Relaxed surfaces of GaS (P63/mmc)

Miller indices refer to the conventional cell with roughly a = 3.6 Å, c = 15.5 Å. A slab's termination, or an adsorbate's site, needn't be the most stable one. Unless it was free, the lattice is the bulk crystal's, which may come from another functional.

A (0001) slab (4 Ga and 4 S atoms), relaxed in r2SCAN+rVV10:
8
Lattice="3.6035 0 0 -1.8017 3.1207 0 0 0 26.3635" pbc="T T F"
S 0 2.08 7.024
Ga 1.802 1.04 8.084
Ga 1.802 1.04 10.522
S 0 2.08 11.581
S 1.802 1.04 14.782
Ga 0 2.08 15.842
Ga 0 2.08 18.28
S 1.802 1.04 19.34

A (0001) slab (8 Ga and 8 S atoms), relaxed in r2SCAN+rVV10 with the first 8 atoms held:
16
Lattice="3.6035 0 0 -1.8017 3.1207 0 0 0 41.9318" pbc="T T F"
S 1.802 1.04 14.754
Ga 0 2.08 15.847
Ga 0 2.08 18.301
S 1.802 1.04 19.393
S 0 2.08 22.538
Ga 1.802 1.04 23.631
Ga 1.802 1.04 26.085
S 0 2.08 27.178
S 0 2.08 7.024
Ga 1.802 1.04 8.084
Ga 1.802 1.04 10.522
S 0 2.08 11.581
S 1.802 1.04 30.35
Ga 0 2.08 31.41
Ga 0 2.08 33.848
S 1.802 1.04 34.908
